Relaxed surfaces of VTiTe2 (P63/mmc)

Miller indices refer to the conventional cell with roughly a = 3.8 Å, c = 13.7 Å. A slab's termination, or an adsorbate's site, needn't be the most stable one. Unless it was free, the lattice is the bulk crystal's, which may come from another functional.

A (10-12) slab (32 Te, 16 Ti and 16 V atoms, net moment 1.2 μB), relaxed in r2SCAN+rVV10 with the first 24 atoms held:
64
Lattice="7.701 0 0 0 15.3561 0 0 0 26.8509" pbc="T T F"
Te 0.04 9.89 11.953
Te 3.89 9.89 11.953
Ti 3.834 0.106 12.212
Ti 7.685 0.106 12.212
Ti 1.941 7.792 12.197
Ti 5.792 7.792 12.197
Te 1.885 13.364 12.455
Te 5.736 13.364 12.455
Te 1.885 5.21 13.425
Te 5.736 5.21 13.425
V 3.787 3.203 13.723
V 7.637 3.203 13.723
V 1.989 10.881 13.723
V 5.839 10.881 13.723
Te 1.885 1.197 14.021
Te 5.736 1.197 14.021
Te 1.885 8.398 14.991
Te 5.736 8.398 14.991
Ti 3.834 6.3 15.235
Ti 7.685 6.3 15.235
Ti 1.941 13.971 15.249
Ti 5.792 13.971 15.249
Te 0.04 11.873 15.493
Te 3.89 11.873 15.493
Te 5.532 7.999 7.244
Te 5.707 3.573 7.818
Te 1.771 4.39 7.799
V 4.085 5.742 7.948
V 7.152 5.824 7.925
Te 0.721 13.906 7.876
Te 1.72 9.956 7.984
V 3.102 12.356 8.378
Te 5.745 11.545 8.84
Ti 7.141 9.118 9.271
Ti 4.08 9.38 9.299
Te 4.003 14.82 9.266
Ti 5.973 1.403 9.639
Ti 1.274 0.295 9.929
V 0.919 11.97 9.992
V 6.726 14.146 10.031
Te 0.015 6.659 10.434
Te 3.912 6.777 10.419
V 5.87 4.556 10.49
V 2.06 4.699 10.585
V 3.761 12.354 10.699
Te 0.217 2.694 11.012
Te 3.876 2.667 11.025
Te 0.012 3.578 16.39
Te 3.886 3.623 16.399
V 5.791 1.564 16.739
V 3.773 9.46 16.882
V 7.666 9.457 16.886
V 1.966 1.693 16.979
Te 0.029 15.009 17.277
Te 3.871 15.002 17.279
Ti 5.836 5.349 17.353
Ti 1.907 4.877 17.916
Te 3.783 6.963 18.075
Ti 3.796 12.325 18.103
Ti 7.586 12.328 18.11
Te 0.085 6.994 18.156
Te 1.869 10.54 18.77
Te 5.714 10.465 18.765
Te 1.919 2.884 19.57

A (10-12) slab (32 Te, 16 Ti and 16 V atoms), relaxed in r2SCAN+rVV10 with the first 24 atoms held:
64
Lattice="7.701 0 0 0 15.3561 0 0 0 27.3526" pbc="T T F"
Te 1.885 5.21 11.86
Te 5.736 5.21 11.86
V 3.787 3.203 12.157
V 7.637 3.203 12.157
V 1.989 10.881 12.157
V 5.839 10.881 12.157
Te 1.885 1.197 12.455
Te 5.736 1.197 12.455
Te 1.885 8.398 13.425
Te 5.736 8.398 13.425
Ti 3.834 6.3 13.669
Ti 7.685 6.3 13.669
Ti 1.941 13.971 13.684
Ti 5.792 13.971 13.684
Te 0.04 11.873 13.927
Te 3.89 11.873 13.927
Te 0.04 3.718 14.898
Te 3.89 3.718 14.898
V 1.989 1.712 15.195
V 5.839 1.712 15.195
V 3.787 9.39 15.195
V 7.637 9.39 15.195
Te 0.04 15.061 15.493
Te 3.89 15.061 15.493
Te 1.858 11.117 7.068
Te 5.709 11.117 7.068
Ti 3.765 9.273 7.903
Ti 7.615 9.273 7.903
Te 0.055 6.571 8.609
Te 3.905 6.571 8.609
V 3.787 11.993 8.935
V 7.637 11.993 8.935
V 1.996 4.561 9.235
V 5.846 4.561 9.235
Te 0.035 2.557 9.336
Te 3.886 2.557 9.336
Ti 1.951 7.683 10.517
Ti 5.801 7.683 10.517
Te 0.045 9.783 10.538
Te 3.895 9.783 10.538
Te 1.891 13.352 10.624
Te 5.741 13.352 10.624
Ti 3.836 0.128 10.796
Ti 7.686 0.128 10.796
Ti 1.94 4.786 16.557
Ti 5.791 4.786 16.557
Te 0.035 6.919 16.729
Te 3.885 6.919 16.729
Te 1.881 10.488 16.814
Te 5.731 10.488 16.814
Ti 3.825 12.587 16.835
Ti 7.676 12.587 16.835
Te 1.89 2.358 18.017
Te 5.74 2.358 18.017
V 3.78 0.354 18.117
V 7.63 0.354 18.117
V 1.989 8.278 18.418
V 5.84 8.278 18.418
Te 1.871 13.7 18.744
Te 5.721 13.7 18.744
Ti 2.011 10.998 19.45
Ti 5.862 10.998 19.45
Te 0.067 9.154 20.284
Te 3.918 9.154 20.284

A (10-10) slab (32 Te, 16 Ti and 16 V atoms, net moment 1.7 μB), relaxed in r2SCAN+rVV10 with the first 28 atoms held:
64
Lattice="7.701 0 0 0 13.784 0 0 0 28.2367" pbc="T T F"
Te 1.885 8.562 11.815
Te 5.736 8.562 11.815
Te 1.885 12.114 11.815
Te 5.736 12.114 11.815
V 3.787 0 12.967
V 7.637 0 12.967
Ti 3.834 3.446 12.975
Ti 7.685 3.446 12.975
V 3.787 6.892 12.967
V 7.637 6.892 12.967
Ti 3.834 10.338 12.959
Ti 7.685 10.338 12.959
Te 1.885 1.67 14.118
Te 5.736 1.67 14.118
Te 1.885 5.222 14.118
Te 5.736 5.222 14.118
Te 0.04 8.562 15.199
Te 3.89 8.562 15.199
Te 0.04 12.114 15.199
Te 3.89 12.114 15.199
Ti 1.941 10.338 16.343
Ti 5.792 10.338 16.343
V 1.989 0 16.351
V 5.839 0 16.351
Ti 1.941 3.446 16.359
Ti 5.792 3.446 16.359
V 1.989 6.892 16.351
V 5.839 6.892 16.351
Te 1.927 4.717 7.569
Te 5.773 4.726 7.567
Te 0.006 8.489 8.345
Te 3.856 8.493 8.345
Te 0.031 12.067 8.315
Te 3.878 12.066 8.314
V 1.95 6.814 9.505
V 5.793 6.814 9.507
Ti 1.927 10.261 9.556
Ti 5.781 10.262 9.554
V 1.965 13.617 9.567
V 5.812 13.615 9.565
Ti 1.929 3.601 9.895
Ti 5.783 3.603 9.891
Te 0.02 1.643 10.622
Te 3.871 1.646 10.623
Te 0.02 5.293 10.835
Te 3.867 5.287 10.838
Te 0.083 1.627 17.432
Te 3.867 1.67 17.387
Te 0.023 5.379 17.623
Te 3.934 5.383 17.652
V 7.113 8.647 17.843
V 4.469 8.712 17.87
Ti 0.304 11.041 18.488
Ti 3.54 11.092 18.465
Te 1.946 8.731 18.761
Te 5.786 12.718 18.84
Ti 7.343 3.392 19.437
Ti 4.176 3.338 19.464
V 3.653 0.59 19.914
V 0.187 0.58 19.979
Te 5.829 9.353 20.041
Te 1.941 12.309 20.502
Te 1.929 2.648 20.9
Te 5.776 1.974 21.205

A (21-30) slab (48 Te, 24 Ti and 24 V atoms, net moment 0.5 μB), relaxed in r2SCAN+rVV10 with the first 40 atoms held:
96
Lattice="10.2526 0 0 0 13.784 0 0 0 29.9517" pbc="T T F"
Te 6.385 8.562 11.922
Te 6.385 12.114 11.922
Te 8.605 1.67 12.434
Te 8.605 5.222 12.434
Ti 0.535 3.446 12.83
Ti 0.546 10.338 12.818
V 0.576 0 12.856
V 0.576 6.892 12.856
Te 2.765 8.562 13.246
Te 2.765 12.114 13.246
Te 4.864 1.67 13.652
Te 4.864 5.222 13.652
V 7.053 0 14.043
V 7.053 6.892 14.043
Ti 7.083 3.446 14.08
Ti 7.094 10.338 14.068
Te 9.277 8.562 14.464
Te 9.277 12.114 14.464
Te 1.244 1.67 14.976
Te 1.244 5.222 14.976
V 3.468 0 15.398
Ti 3.427 3.446 15.372
V 3.468 6.892 15.398
Ti 3.438 10.338 15.36
Te 5.657 8.562 15.788
Te 5.657 12.114 15.788
Te 7.757 1.67 16.194
Te 7.757 5.222 16.194
V 9.945 0 16.585
Ti 9.975 3.446 16.622
V 9.945 6.892 16.585
Ti 9.986 10.338 16.61
Te 1.917 8.562 17.006
Te 1.917 12.114 17.006
Te 4.136 1.67 17.518
Te 4.136 5.222 17.518
V 6.361 0 17.94
Ti 6.319 3.446 17.914
V 6.361 6.892 17.94
Ti 6.33 10.338 17.902
Te 2.862 4.428 7.577
Te 2.896 12.622 7.751
V 4.782 6.656 8.115
Te 6.849 8.536 8.105
Te 7.446 12.059 8.071
V 5.305 13.541 8.409
Te 9.378 1.632 8.469
Te 9.308 5.282 8.462
Ti 3.236 1.792 8.722
V 1.384 6.584 9.03
Ti 5.005 10.852 8.953
V 1.165 0.107 9.372
Ti 1.024 3.391 9.42
Te 3.38 8.604 9.354
Te 5.769 1.86 9.849
Te 5.79 5.219 10.049
Ti 2.052 10.953 9.98
V 7.865 0.046 10.213
Ti 7.791 10.258 10.229
Ti 8.071 3.466 10.283
V 7.941 6.95 10.258
V 3.769 12.851 10.422
Te 10.218 8.587 10.567
Te 9.962 12.103 10.798
Te 2.013 5.215 11.247
Te 2.114 1.633 11.3
V 4.187 6.917 11.492
Ti 4.215 3.432 11.615
Ti 4.255 10.295 11.651
Te 8.546 8.597 18.32
Te 8.565 12.137 18.378
Te 0.475 1.636 18.666
Te 0.414 5.229 18.774
Ti 2.693 3.449 19.178
V 2.545 6.904 19.242
Ti 2.412 10.353 19.19
V 2.573 13.771 19.235
Te 4.741 12.077 19.447
Te 4.745 8.589 19.465
Te 7.048 1.637 19.998
Te 7.142 5.225 20.076
Ti 9.232 3.286 20.214
V 9.271 7.01 20.413
Ti 9.27 10.372 20.467
V 9.351 0.145 20.564
Ti 5.032 3.46 20.716
Ti 6.426 10.356 20.898
Te 1.172 8.59 21.041
Te 1.182 12.13 21.043
V 5.496 6.902 21.38
V 5.516 13.728 21.374
Te 3.27 1.524 21.474
Te 3.216 5.351 21.495
Te 7.717 8.39 22.286
Te 7.757 12.312 22.267
Te 9.922 2.285 22.442

A (11-20) slab (32 Te, 16 Ti and 16 V atoms, net moment 0.4 μB), relaxed in r2SCAN+rVV10:
64
Lattice="6.7684 0 0 0 13.784 0 0 0 28.2565" pbc="T T F"
Te 5.593 1.546 7.108
Te 5.593 5.346 7.108
Te 1.176 8.438 7.108
Te 1.176 12.238 7.108
V 3.384 0 7.736
V 3.384 6.892 7.736
Ti 3.965 3.446 8.226
Ti 2.803 10.338 8.226
V 0 0 9.132
V 0 6.892 9.132
Ti 6.566 3.446 9.251
Ti 0.202 10.338 9.251
Te 2.154 1.679 9.408
Te 2.154 5.213 9.408
Te 4.614 8.571 9.408
Te 4.614 12.105 9.408
Te 5.622 1.641 11.191
Te 5.622 5.251 11.191
Te 1.146 8.533 11.191
Te 1.146 12.143 11.191
V 3.384 0 11.293
Ti 3.45 3.446 11.254
V 3.384 6.892 11.293
Ti 3.319 10.338 11.254
V 0 0 13.124
Ti 6.737 3.446 13.129
V 0 6.892 13.124
Ti 0.031 10.338 13.129
Te 2.229 1.68 13.202
Te 2.229 5.212 13.202
Te 4.54 8.572 13.202
Te 4.54 12.104 13.202
V 3.384 0 15.133
Te 5.613 1.68 15.054
Ti 3.353 3.446 15.127
Te 5.613 5.212 15.054
V 3.384 6.892 15.133
Te 1.155 8.572 15.054
Ti 3.415 10.338 15.127
Te 1.155 12.104 15.054
V 0 0 16.963
Ti 0.065 3.446 17.002
V 0 6.892 16.963
Ti 6.703 10.338 17.002
Te 2.238 1.641 17.066
Te 2.238 5.251 17.066
Te 4.53 8.533 17.066
Te 4.53 12.143 17.066
Te 5.538 1.679 18.848
Te 5.538 5.213 18.848
Te 1.23 8.571 18.848
Te 1.23 12.105 18.848
Ti 3.182 3.446 19.006
Ti 3.586 10.338 19.006
V 3.384 0 19.125
V 3.384 6.892 19.125
Ti 0.581 3.446 20.03
Ti 6.187 10.338 20.03
V 0 0 20.52
V 0 6.892 20.52
Te 2.209 1.546 21.149
Te 2.209 5.346 21.149
Te 4.56 8.438 21.149
Te 4.56 12.238 21.149
